Relaxed surfaces of ScNiC2 (P4/nmm)

Miller indices refer to the conventional cell with roughly a = 3.4 Å, c = 7.1 Å. A slab's termination, or an adsorbate's site, needn't be the most stable one. Unless it was free, the lattice is the bulk crystal's, which may come from another functional.

A (110) slab (32 C, 16 Ni and 16 Sc atoms), relaxed in r2SCAN:
64
Lattice="4.7328 0 0 0 14.5145 0 0 0 24.3656" pbc="T T F"
Ni 1.108 14.498 7.834
Ni 3.474 14.498 7.834
C 4.657 1.441 8.091
C 2.291 13.04 8.091
C 4.657 2.705 8.526
C 2.291 4.738 8.487
C 4.657 9.743 8.487
C 2.291 11.777 8.526
Sc 2.291 2.509 8.552
Sc 4.657 11.973 8.552
Sc 4.657 4.871 8.753
Sc 2.291 9.611 8.753
C 2.291 5.981 8.919
C 4.657 8.5 8.919
Ni 1.108 7.241 9.775
Ni 3.474 7.241 9.775
Ni 4.657 0.029 9.889
Ni 2.291 14.452 9.889
C 2.291 2.612 10.912
C 4.657 11.869 10.912
Sc 4.657 2.52 10.988
C 4.657 4.691 11.007
C 4.657 6.076 11.021
C 2.291 8.406 11.021
C 2.291 9.79 11.007
Sc 2.291 11.961 10.988
Sc 2.291 4.8 11.054
Sc 4.657 9.682 11.054
C 2.291 1.273 11.153
C 4.657 13.209 11.153
Ni 1.108 14.498 12.084
Ni 3.474 14.498 12.084
Ni 1.108 7.241 12.255
Ni 3.474 7.241 12.255
C 2.291 5.951 13.186
C 4.657 8.53 13.186
C 4.657 1.148 13.318
Sc 2.291 2.424 13.286
C 4.657 2.533 13.332
C 2.291 11.948 13.332
Sc 4.657 12.057 13.286
C 2.291 13.333 13.318
C 2.291 4.612 13.427
Sc 4.657 4.704 13.352
Sc 2.291 9.778 13.352
C 4.657 9.869 13.427
Ni 4.657 7.195 14.45
Ni 2.291 7.286 14.45
Ni 1.108 14.498 14.564
Ni 3.474 14.498 14.564
C 2.291 1.243 15.421
C 4.657 13.239 15.421
Sc 4.657 2.353 15.586
Sc 2.291 12.128 15.586
C 4.657 4.519 15.814
Sc 2.291 4.715 15.787
Sc 4.657 9.766 15.787
C 2.291 9.962 15.814
C 2.291 2.486 15.853
C 4.657 11.995 15.853
C 4.657 5.783 16.248
C 2.291 8.698 16.248
Ni 1.108 7.241 16.506
Ni 3.474 7.241 16.506

A (110) slab with H added as an adsorbate (64 C, 1 H, 32 Ni and 32 Sc atoms), relaxed in r2SCAN with the first 92 atoms held:
129
Lattice="9.4656 0 0 0 14.5145 0 0 0 24.3656" pbc="T T F"
Ni 1.108 14.498 6.584
Ni 3.474 14.498 6.584
Ni 5.841 14.498 6.584
Ni 8.207 14.498 6.584
C 4.657 1.441 6.841
C 9.39 1.441 6.841
C 2.291 13.04 6.841
C 7.024 13.04 6.841
C 2.291 4.738 7.237
C 7.024 4.738 7.237
C 4.657 9.743 7.237
C 9.39 9.743 7.237
Sc 2.291 2.509 7.302
Sc 7.024 2.509 7.302
C 4.657 2.705 7.276
C 9.39 2.705 7.276
C 2.291 11.777 7.276
C 7.024 11.777 7.276
Sc 4.657 11.973 7.302
Sc 9.39 11.973 7.302
Sc 4.657 4.871 7.503
Sc 9.39 4.871 7.503
Sc 2.291 9.611 7.503
Sc 7.024 9.611 7.503
C 2.291 5.981 7.669
C 7.024 5.981 7.669
C 4.657 8.5 7.669
C 9.39 8.5 7.669
Ni 1.108 7.241 8.525
Ni 3.474 7.241 8.525
Ni 5.841 7.241 8.525
Ni 8.207 7.241 8.525
Ni 4.657 0.029 8.639
Ni 9.39 0.029 8.639
Ni 2.291 14.452 8.639
Ni 7.024 14.452 8.639
Sc 4.657 2.52 9.738
Sc 9.39 2.52 9.738
C 2.291 2.612 9.662
C 7.024 2.612 9.662
C 4.657 11.869 9.662
C 9.39 11.869 9.662
Sc 2.291 11.961 9.738
Sc 7.024 11.961 9.738
C 4.657 4.691 9.757
C 9.39 4.691 9.757
Sc 2.291 4.8 9.804
Sc 7.024 4.8 9.804
C 4.657 6.076 9.771
C 9.39 6.076 9.771
C 2.291 8.406 9.771
C 7.024 8.406 9.771
Sc 4.657 9.682 9.804
Sc 9.39 9.682 9.804
C 2.291 9.79 9.757
C 7.024 9.79 9.757
C 2.291 1.273 9.903
C 7.024 1.273 9.903
C 4.657 13.209 9.903
C 9.39 13.209 9.903
Ni 1.108 14.498 10.834
Ni 3.474 14.498 10.834
Ni 5.841 14.498 10.834
Ni 8.207 14.498 10.834
Ni 1.108 7.241 11.005
Ni 3.474 7.241 11.005
Ni 5.841 7.241 11.005
Ni 8.207 7.241 11.005
C 2.291 5.951 11.936
C 7.024 5.951 11.936
C 4.657 8.53 11.936
C 9.39 8.53 11.936
Sc 2.291 2.424 12.036
Sc 7.024 2.424 12.036
Sc 4.657 12.057 12.036
Sc 9.39 12.057 12.036
C 4.657 1.148 12.068
C 9.39 1.148 12.068
C 4.657 2.533 12.082
C 9.39 2.533 12.082
Sc 4.657 4.704 12.102
Sc 9.39 4.704 12.102
Sc 2.291 9.778 12.102
Sc 7.024 9.778 12.102
C 2.291 11.948 12.082
C 7.024 11.948 12.082
C 2.291 13.333 12.068
C 7.024 13.333 12.068
C 2.291 4.612 12.177
C 7.024 4.612 12.177
C 4.657 9.869 12.177
C 9.39 9.869 12.177
Ni 4.65 7.206 13.214
Ni 9.397 7.206 13.214
Ni 2.291 7.323 13.193
Ni 7.024 7.288 13.192
Ni 1.106 14.496 13.314
Ni 3.476 14.496 13.314
Ni 5.841 14.495 13.314
Ni 8.207 14.495 13.314
C 2.291 1.234 14.168
C 7.024 1.243 14.169
C 4.657 13.234 14.17
C 9.391 13.234 14.17
Sc 4.659 2.352 14.334
Sc 9.388 2.352 14.334
Sc 2.291 12.143 14.343
Sc 7.024 12.129 14.335
Sc 7.024 4.721 14.538
Sc 4.688 9.757 14.527
Sc 9.36 9.757 14.527
C 2.291 2.477 14.602
C 7.024 2.485 14.603
C 4.662 4.517 14.556
C 9.386 4.517 14.556
Sc 2.291 4.697 14.564
C 2.291 9.962 14.593
C 7.024 9.973 14.552
C 4.658 11.99 14.603
C 9.39 11.99 14.603
C 2.291 8.666 14.846
C 4.729 5.778 14.994
C 9.319 5.778 14.994
C 7.024 8.721 15.025
Ni 5.85 7.254 15.25
Ni 8.198 7.254 15.25
Ni 1.119 7.153 15.284
Ni 3.463 7.153 15.284
H 2.291 6.376 16.145

A (110) slab with H added as an adsorbate (64 C, 1 H, 32 Ni and 32 Sc atoms), relaxed in r2SCAN with the first 92 atoms held:
129
Lattice="9.4656 0 0 0 14.5145 0 0 0 24.3656" pbc="T T F"
Ni 1.108 14.498 6.584
Ni 3.474 14.498 6.584
Ni 5.841 14.498 6.584
Ni 8.207 14.498 6.584
C 4.657 1.441 6.841
C 9.39 1.441 6.841
C 2.291 13.04 6.841
C 7.024 13.04 6.841
C 2.291 4.738 7.237
C 7.024 4.738 7.237
C 4.657 9.743 7.237
C 9.39 9.743 7.237
Sc 2.291 2.509 7.302
Sc 7.024 2.509 7.302
C 4.657 2.705 7.276
C 9.39 2.705 7.276
C 2.291 11.777 7.276
C 7.024 11.777 7.276
Sc 4.657 11.973 7.302
Sc 9.39 11.973 7.302
Sc 4.657 4.871 7.503
Sc 9.39 4.871 7.503
Sc 2.291 9.611 7.503
Sc 7.024 9.611 7.503
C 2.291 5.981 7.669
C 7.024 5.981 7.669
C 4.657 8.5 7.669
C 9.39 8.5 7.669
Ni 1.108 7.241 8.525
Ni 3.474 7.241 8.525
Ni 5.841 7.241 8.525
Ni 8.207 7.241 8.525
Ni 4.657 0.029 8.639
Ni 9.39 0.029 8.639
Ni 2.291 14.452 8.639
Ni 7.024 14.452 8.639
Sc 4.657 2.52 9.738
Sc 9.39 2.52 9.738
C 2.291 2.612 9.662
C 7.024 2.612 9.662
C 4.657 11.869 9.662
C 9.39 11.869 9.662
Sc 2.291 11.961 9.738
Sc 7.024 11.961 9.738
C 4.657 4.691 9.757
C 9.39 4.691 9.757
Sc 2.291 4.8 9.804
Sc 7.024 4.8 9.804
C 4.657 6.076 9.771
C 9.39 6.076 9.771
C 2.291 8.406 9.771
C 7.024 8.406 9.771
Sc 4.657 9.682 9.804
Sc 9.39 9.682 9.804
C 2.291 9.79 9.757
C 7.024 9.79 9.757
C 2.291 1.273 9.903
C 7.024 1.273 9.903
C 4.657 13.209 9.903
C 9.39 13.209 9.903
Ni 1.108 14.498 10.834
Ni 3.474 14.498 10.834
Ni 5.841 14.498 10.834
Ni 8.207 14.498 10.834
Ni 1.108 7.241 11.005
Ni 3.474 7.241 11.005
Ni 5.841 7.241 11.005
Ni 8.207 7.241 11.005
C 2.291 5.951 11.936
C 7.024 5.951 11.936
C 4.657 8.53 11.936
C 9.39 8.53 11.936
Sc 2.291 2.424 12.036
Sc 7.024 2.424 12.036
Sc 4.657 12.057 12.036
Sc 9.39 12.057 12.036
C 4.657 1.148 12.068
C 9.39 1.148 12.068
C 4.657 2.533 12.082
C 9.39 2.533 12.082
Sc 4.657 4.704 12.102
Sc 9.39 4.704 12.102
Sc 2.291 9.778 12.102
Sc 7.024 9.778 12.102
C 2.291 11.948 12.082
C 7.024 11.948 12.082
C 2.291 13.333 12.068
C 7.024 13.333 12.068
C 2.291 4.612 12.177
C 7.024 4.612 12.177
C 4.657 9.869 12.177
C 9.39 9.869 12.177
Ni 4.655 7.161 13.211
Ni 9.399 7.198 13.208
Ni 2.294 7.321 13.211
Ni 7.015 7.283 13.208
Ni 1.108 14.499 13.318
Ni 3.474 14.498 13.314
Ni 5.841 14.497 13.318
Ni 8.207 14.498 13.314
C 2.292 1.245 14.164
C 7.024 1.248 14.165
C 4.657 13.236 14.164
C 9.391 13.233 14.165
Sc 4.663 2.338 14.348
Sc 9.394 2.359 14.334
Sc 2.285 12.143 14.348
Sc 7.02 12.122 14.334
Sc 2.287 4.721 14.517
Sc 7.048 4.724 14.52
Sc 4.661 9.761 14.517
Sc 9.366 9.757 14.52
C 2.291 2.492 14.585
C 7.034 2.494 14.592
C 4.663 4.5 14.602
C 9.398 4.528 14.558
C 2.285 9.981 14.602
C 7.016 9.953 14.558
C 4.657 11.989 14.585
C 9.38 11.988 14.592
C 4.692 5.826 14.685
C 2.256 8.655 14.685
C 9.351 5.778 15.03
C 7.063 8.703 15.03
Ni 1.12 7.2 15.276
Ni 3.474 7.241 15.312
Ni 8.207 7.241 15.273
Ni 5.828 7.282 15.276
H 3.474 7.241 16.791

A (110) slab with CO added as an adsorbate (65 C, 32 Ni, 1 O and 32 Sc atoms), relaxed in r2SCAN with the first 92 atoms held:
130
Lattice="9.4656 0 0 0 14.5145 0 0 0 24.3656" pbc="T T F"
Ni 1.108 14.498 6.584
Ni 3.474 14.498 6.584
Ni 5.841 14.498 6.584
Ni 8.207 14.498 6.584
C 4.657 1.441 6.841
C 9.39 1.441 6.841
C 2.291 13.04 6.841
C 7.024 13.04 6.841
C 2.291 4.738 7.237
C 7.024 4.738 7.237
C 4.657 9.743 7.237
C 9.39 9.743 7.237
Sc 2.291 2.509 7.302
Sc 7.024 2.509 7.302
C 4.657 2.705 7.276
C 9.39 2.705 7.276
C 2.291 11.777 7.276
C 7.024 11.777 7.276
Sc 4.657 11.973 7.302
Sc 9.39 11.973 7.302
Sc 4.657 4.871 7.503
Sc 9.39 4.871 7.503
Sc 2.291 9.611 7.503
Sc 7.024 9.611 7.503
C 2.291 5.981 7.669
C 7.024 5.981 7.669
C 4.657 8.5 7.669
C 9.39 8.5 7.669
Ni 1.108 7.241 8.525
Ni 3.474 7.241 8.525
Ni 5.841 7.241 8.525
Ni 8.207 7.241 8.525
Ni 4.657 0.029 8.639
Ni 9.39 0.029 8.639
Ni 2.291 14.452 8.639
Ni 7.024 14.452 8.639
Sc 4.657 2.52 9.738
Sc 9.39 2.52 9.738
C 2.291 2.612 9.662
C 7.024 2.612 9.662
C 4.657 11.869 9.662
C 9.39 11.869 9.662
Sc 2.291 11.961 9.738
Sc 7.024 11.961 9.738
C 4.657 4.691 9.757
C 9.39 4.691 9.757
Sc 2.291 4.8 9.804
Sc 7.024 4.8 9.804
C 4.657 6.076 9.771
C 9.39 6.076 9.771
C 2.291 8.406 9.771
C 7.024 8.406 9.771
Sc 4.657 9.682 9.804
Sc 9.39 9.682 9.804
C 2.291 9.79 9.757
C 7.024 9.79 9.757
C 2.291 1.273 9.903
C 7.024 1.273 9.903
C 4.657 13.209 9.903
C 9.39 13.209 9.903
Ni 1.108 14.498 10.834
Ni 3.474 14.498 10.834
Ni 5.841 14.498 10.834
Ni 8.207 14.498 10.834
Ni 1.108 7.241 11.005
Ni 3.474 7.241 11.005
Ni 5.841 7.241 11.005
Ni 8.207 7.241 11.005
C 2.291 5.951 11.936
C 7.024 5.951 11.936
C 4.657 8.53 11.936
C 9.39 8.53 11.936
Sc 2.291 2.424 12.036
Sc 7.024 2.424 12.036
Sc 4.657 12.057 12.036
Sc 9.39 12.057 12.036
C 4.657 1.148 12.068
C 9.39 1.148 12.068
C 4.657 2.533 12.082
C 9.39 2.533 12.082
Sc 4.657 4.704 12.102
Sc 9.39 4.704 12.102
Sc 2.291 9.778 12.102
Sc 7.024 9.778 12.102
C 2.291 11.948 12.082
C 7.024 11.948 12.082
C 2.291 13.333 12.068
C 7.024 13.333 12.068
C 2.291 4.612 12.177
C 7.024 4.612 12.177
C 4.657 9.869 12.177
C 9.39 9.869 12.177
Ni 9.39 7.146 13.195
Ni 4.658 7.192 13.195
Ni 2.282 7.276 13.224
Ni 7.033 7.276 13.224
Ni 1.113 14.505 13.305
Ni 3.476 14.496 13.314
Ni 5.839 14.496 13.314
Ni 8.202 14.504 13.305
C 2.293 1.241 14.166
C 7.022 1.24 14.166
C 4.657 13.232 14.167
C 9.391 13.273 14.158
Sc 4.657 2.348 14.335
Sc 2.296 12.131 14.34
Sc 7.018 12.13 14.34
Sc 9.39 2.318 14.361
C 4.657 4.504 14.54
Sc 2.328 4.699 14.519
Sc 6.987 4.698 14.519
Sc 4.658 9.752 14.528
C 2.295 2.482 14.603
C 7.019 2.481 14.603
C 9.39 4.487 14.627
C 9.391 5.806 14.562
Sc 9.39 9.843 14.606
C 2.298 9.957 14.558
C 7.016 9.957 14.558
C 4.657 11.986 14.591
C 9.39 12.03 14.587
C 2.384 8.685 14.941
C 6.93 8.685 14.941
C 4.657 5.75 15.039
Ni 3.469 7.196 15.254
Ni 5.846 7.196 15.254
Ni 1.086 7.316 15.336
Ni 8.228 7.318 15.336
C 9.39 8.214 16.464
O 9.391 9.332 16.923

A (110) slab (64 C, 32 Ni and 32 Sc atoms), relaxed in r2SCAN with the first 92 atoms held:
128
Lattice="9.4656 0 0 0 14.5145 0 0 0 24.3656" pbc="T T F"
Ni 1.108 14.498 6.584
Ni 3.474 14.498 6.584
Ni 5.841 14.498 6.584
Ni 8.207 14.498 6.584
C 4.657 1.441 6.841
C 9.39 1.441 6.841
C 2.291 13.04 6.841
C 7.024 13.04 6.841
C 2.291 4.738 7.237
C 7.024 4.738 7.237
C 4.657 9.743 7.237
C 9.39 9.743 7.237
Sc 2.291 2.509 7.302
Sc 7.024 2.509 7.302
C 4.657 2.705 7.276
C 9.39 2.705 7.276
C 2.291 11.777 7.276
C 7.024 11.777 7.276
Sc 4.657 11.973 7.302
Sc 9.39 11.973 7.302
Sc 4.657 4.871 7.503
Sc 9.39 4.871 7.503
Sc 2.291 9.611 7.503
Sc 7.024 9.611 7.503
C 2.291 5.981 7.669
C 7.024 5.981 7.669
C 4.657 8.5 7.669
C 9.39 8.5 7.669
Ni 1.108 7.241 8.525
Ni 3.474 7.241 8.525
Ni 5.841 7.241 8.525
Ni 8.207 7.241 8.525
Ni 4.657 0.029 8.639
Ni 9.39 0.029 8.639
Ni 2.291 14.452 8.639
Ni 7.024 14.452 8.639
Sc 4.657 2.52 9.738
Sc 9.39 2.52 9.738
C 2.291 2.612 9.662
C 7.024 2.612 9.662
C 4.657 11.869 9.662
C 9.39 11.869 9.662
Sc 2.291 11.961 9.738
Sc 7.024 11.961 9.738
C 4.657 4.691 9.757
C 9.39 4.691 9.757
Sc 2.291 4.8 9.804
Sc 7.024 4.8 9.804
C 4.657 6.076 9.771
C 9.39 6.076 9.771
C 2.291 8.406 9.771
C 7.024 8.406 9.771
Sc 4.657 9.682 9.804
Sc 9.39 9.682 9.804
C 2.291 9.79 9.757
C 7.024 9.79 9.757
C 2.291 1.273 9.903
C 7.024 1.273 9.903
C 4.657 13.209 9.903
C 9.39 13.209 9.903
Ni 1.108 14.498 10.834
Ni 3.474 14.498 10.834
Ni 5.841 14.498 10.834
Ni 8.207 14.498 10.834
Ni 1.108 7.241 11.005
Ni 3.474 7.241 11.005
Ni 5.841 7.241 11.005
Ni 8.207 7.241 11.005
C 2.291 5.951 11.936
C 7.024 5.951 11.936
C 4.657 8.53 11.936
C 9.39 8.53 11.936
Sc 2.291 2.424 12.036
Sc 7.024 2.424 12.036
Sc 4.657 12.057 12.036
Sc 9.39 12.057 12.036
C 4.657 1.148 12.068
C 9.39 1.148 12.068
C 4.657 2.533 12.082
C 9.39 2.533 12.082
Sc 4.657 4.704 12.102
Sc 9.39 4.704 12.102
Sc 2.291 9.778 12.102
Sc 7.024 9.778 12.102
C 2.291 11.948 12.082
C 7.024 11.948 12.082
C 2.291 13.333 12.068
C 7.024 13.333 12.068
C 2.291 4.612 12.177
C 7.024 4.612 12.177
C 4.657 9.869 12.177
C 9.39 9.869 12.177
Ni 4.658 7.196 13.201
Ni 9.39 7.196 13.201
Ni 2.291 7.285 13.201
Ni 7.024 7.285 13.201
Ni 1.108 14.498 13.314
Ni 3.474 14.498 13.314
Ni 5.841 14.498 13.313
Ni 8.207 14.498 13.313
C 2.291 1.243 14.17
C 7.024 1.243 14.17
C 4.657 13.239 14.17
C 9.39 13.239 14.17
Sc 4.658 2.353 14.337
Sc 9.39 2.353 14.337
Sc 2.291 12.128 14.337
Sc 7.024 12.128 14.337
Sc 2.291 4.714 14.537
Sc 7.024 4.715 14.537
Sc 4.658 9.767 14.537
Sc 9.39 9.767 14.537
C 2.291 2.486 14.603
C 7.024 2.486 14.603
C 4.657 4.518 14.566
C 9.39 4.518 14.566
C 2.291 9.963 14.565
C 7.024 9.963 14.567
C 4.658 11.996 14.603
C 9.39 11.996 14.603
C 4.658 5.782 15.001
C 9.39 5.782 15.001
C 2.291 8.699 15
C 7.024 8.699 15.001
Ni 1.108 7.24 15.255
Ni 3.474 7.241 15.255
Ni 5.841 7.241 15.255
Ni 8.207 7.241 15.255

A (110) slab (64 C, 32 Ni and 32 Sc atoms), relaxed in HSE06+D4 with the first 92 atoms held:
128
Lattice="9.4656 0 0 0 14.5145 0 0 0 24.3656" pbc="T T F"
Ni 1.108 14.498 6.584
Ni 3.474 14.498 6.584
Ni 5.841 14.498 6.584
Ni 8.207 14.498 6.584
C 4.657 1.441 6.841
C 9.39 1.441 6.841
C 2.291 13.04 6.841
C 7.024 13.04 6.841
C 2.291 4.738 7.237
C 7.024 4.738 7.237
C 4.657 9.743 7.237
C 9.39 9.743 7.237
Sc 2.291 2.509 7.302
Sc 7.024 2.509 7.302
C 4.657 2.705 7.276
C 9.39 2.705 7.276
C 2.291 11.777 7.276
C 7.024 11.777 7.276
Sc 4.657 11.973 7.302
Sc 9.39 11.973 7.302
Sc 4.657 4.871 7.503
Sc 9.39 4.871 7.503
Sc 2.291 9.611 7.503
Sc 7.024 9.611 7.503
C 2.291 5.981 7.669
C 7.024 5.981 7.669
C 4.657 8.5 7.669
C 9.39 8.5 7.669
Ni 1.108 7.241 8.525
Ni 3.474 7.241 8.525
Ni 5.841 7.241 8.525
Ni 8.207 7.241 8.525
Ni 4.657 0.029 8.639
Ni 9.39 0.029 8.639
Ni 2.291 14.452 8.639
Ni 7.024 14.452 8.639
Sc 4.657 2.52 9.738
Sc 9.39 2.52 9.738
C 2.291 2.612 9.662
C 7.024 2.612 9.662
C 4.657 11.869 9.662
C 9.39 11.869 9.662
Sc 2.291 11.961 9.738
Sc 7.024 11.961 9.738
C 4.657 4.691 9.757
C 9.39 4.691 9.757
Sc 2.291 4.8 9.804
Sc 7.024 4.8 9.804
C 4.657 6.076 9.771
C 9.39 6.076 9.771
C 2.291 8.406 9.771
C 7.024 8.406 9.771
Sc 4.657 9.682 9.804
Sc 9.39 9.682 9.804
C 2.291 9.79 9.757
C 7.024 9.79 9.757
C 2.291 1.273 9.903
C 7.024 1.273 9.903
C 4.657 13.209 9.903
C 9.39 13.209 9.903
Ni 1.108 14.498 10.834
Ni 3.474 14.498 10.834
Ni 5.841 14.498 10.834
Ni 8.207 14.498 10.834
Ni 1.108 7.241 11.005
Ni 3.474 7.241 11.005
Ni 5.841 7.241 11.005
Ni 8.207 7.241 11.005
C 2.291 5.951 11.936
C 7.024 5.951 11.936
C 4.657 8.53 11.936
C 9.39 8.53 11.936
Sc 2.291 2.424 12.036
Sc 7.024 2.424 12.036
Sc 4.657 12.057 12.036
Sc 9.39 12.057 12.036
C 4.657 1.148 12.068
C 9.39 1.148 12.068
C 4.657 2.533 12.082
C 9.39 2.533 12.082
Sc 4.657 4.704 12.102
Sc 9.39 4.704 12.102
Sc 2.291 9.778 12.102
Sc 7.024 9.778 12.102
C 2.291 11.948 12.082
C 7.024 11.948 12.082
C 2.291 13.333 12.068
C 7.024 13.333 12.068
C 2.291 4.612 12.177
C 7.024 4.612 12.177
C 4.657 9.869 12.177
C 9.39 9.869 12.177
Ni 4.657 7.201 13.181
Ni 9.39 7.201 13.181
Ni 2.291 7.281 13.181
Ni 7.024 7.281 13.181
Ni 1.108 14.498 13.301
Ni 3.474 14.498 13.301
Ni 5.841 14.498 13.301
Ni 8.207 14.498 13.301
C 2.291 1.25 14.151
C 7.024 1.25 14.151
C 4.657 13.231 14.151
C 9.39 13.231 14.151
Sc 4.657 2.354 14.305
Sc 9.39 2.354 14.305
Sc 2.291 12.128 14.305
Sc 7.024 12.128 14.305
C 4.657 4.531 14.526
C 9.39 4.531 14.526
Sc 2.291 4.718 14.498
Sc 7.024 4.718 14.498
Sc 4.657 9.763 14.498
Sc 9.39 9.763 14.498
C 2.291 9.95 14.526
C 7.024 9.95 14.526
C 2.291 2.493 14.558
C 7.024 2.493 14.558
C 4.657 11.989 14.558
C 9.39 11.989 14.558
C 4.657 5.789 14.96
C 9.39 5.789 14.96
C 2.291 8.693 14.96
C 7.024 8.693 14.96
Ni 1.108 7.241 15.242
Ni 3.474 7.241 15.242
Ni 5.841 7.241 15.242
Ni 8.207 7.241 15.242

A (110) slab with H added as an adsorbate (64 C, 1 H, 32 Ni and 32 Sc atoms), relaxed in HSE06+D4 with the first 92 atoms held:
129
Lattice="9.4656 0 0 0 14.5145 0 0 0 24.3656" pbc="T T F"
Ni 1.108 14.498 6.584
Ni 3.474 14.498 6.584
Ni 5.841 14.498 6.584
Ni 8.207 14.498 6.584
C 4.657 1.441 6.841
C 9.39 1.441 6.841
C 2.291 13.04 6.841
C 7.024 13.04 6.841
C 2.291 4.738 7.237
C 7.024 4.738 7.237
C 4.657 9.743 7.237
C 9.39 9.743 7.237
Sc 2.291 2.509 7.302
Sc 7.024 2.509 7.302
C 4.657 2.705 7.276
C 9.39 2.705 7.276
C 2.291 11.777 7.276
C 7.024 11.777 7.276
Sc 4.657 11.973 7.302
Sc 9.39 11.973 7.302
Sc 4.657 4.871 7.503
Sc 9.39 4.871 7.503
Sc 2.291 9.611 7.503
Sc 7.024 9.611 7.503
C 2.291 5.981 7.669
C 7.024 5.981 7.669
C 4.657 8.5 7.669
C 9.39 8.5 7.669
Ni 1.108 7.241 8.525
Ni 3.474 7.241 8.525
Ni 5.841 7.241 8.525
Ni 8.207 7.241 8.525
Ni 4.657 0.029 8.639
Ni 9.39 0.029 8.639
Ni 2.291 14.452 8.639
Ni 7.024 14.452 8.639
Sc 4.657 2.52 9.738
Sc 9.39 2.52 9.738
C 2.291 2.612 9.662
C 7.024 2.612 9.662
C 4.657 11.869 9.662
C 9.39 11.869 9.662
Sc 2.291 11.961 9.738
Sc 7.024 11.961 9.738
C 4.657 4.691 9.757
C 9.39 4.691 9.757
Sc 2.291 4.8 9.804
Sc 7.024 4.8 9.804
C 4.657 6.076 9.771
C 9.39 6.076 9.771
C 2.291 8.406 9.771
C 7.024 8.406 9.771
Sc 4.657 9.682 9.804
Sc 9.39 9.682 9.804
C 2.291 9.79 9.757
C 7.024 9.79 9.757
C 2.291 1.273 9.903
C 7.024 1.273 9.903
C 4.657 13.209 9.903
C 9.39 13.209 9.903
Ni 1.108 14.498 10.834
Ni 3.474 14.498 10.834
Ni 5.841 14.498 10.834
Ni 8.207 14.498 10.834
Ni 1.108 7.241 11.005
Ni 3.474 7.241 11.005
Ni 5.841 7.241 11.005
Ni 8.207 7.241 11.005
C 2.291 5.951 11.936
C 7.024 5.951 11.936
C 4.657 8.53 11.936
C 9.39 8.53 11.936
Sc 2.291 2.424 12.036
Sc 7.024 2.424 12.036
Sc 4.657 12.057 12.036
Sc 9.39 12.057 12.036
C 4.657 1.148 12.068
C 9.39 1.148 12.068
C 4.657 2.533 12.082
C 9.39 2.533 12.082
Sc 4.657 4.704 12.102
Sc 9.39 4.704 12.102
Sc 2.291 9.778 12.102
Sc 7.024 9.778 12.102
C 2.291 11.948 12.082
C 7.024 11.948 12.082
C 2.291 13.333 12.068
C 7.024 13.333 12.068
C 2.291 4.612 12.177
C 7.024 4.612 12.177
C 4.657 9.869 12.177
C 9.39 9.869 12.177
Ni 4.656 7.214 13.202
Ni 9.392 7.214 13.202
Ni 2.291 7.349 13.176
Ni 7.024 7.275 13.18
Ni 1.108 14.498 13.31
Ni 3.474 14.498 13.31
Ni 5.84 14.501 13.308
Ni 8.208 14.501 13.308
C 2.291 1.251 14.147
C 7.024 1.265 14.148
C 4.658 13.224 14.146
C 9.39 13.224 14.146
Sc 4.662 2.361 14.301
Sc 9.385 2.361 14.301
Sc 7.024 12.13 14.302
Sc 2.291 12.166 14.322
C 2.291 2.497 14.544
C 4.66 4.539 14.529
C 9.387 4.539 14.529
Sc 2.291 4.721 14.517
Sc 7.024 4.746 14.491
Sc 4.714 9.752 14.475
Sc 9.334 9.752 14.475
C 7.024 9.971 14.513
C 7.024 2.507 14.559
C 2.291 8.659 14.562
C 2.291 9.964 14.618
C 4.662 11.981 14.556
C 9.386 11.981 14.556
C 4.738 5.8 14.944
C 9.31 5.8 14.944
C 7.024 8.727 14.999
Ni 1.127 7.119 15.291
Ni 3.455 7.119 15.291
Ni 5.841 7.279 15.25
Ni 8.207 7.279 15.25
H 2.291 6.398 16.194
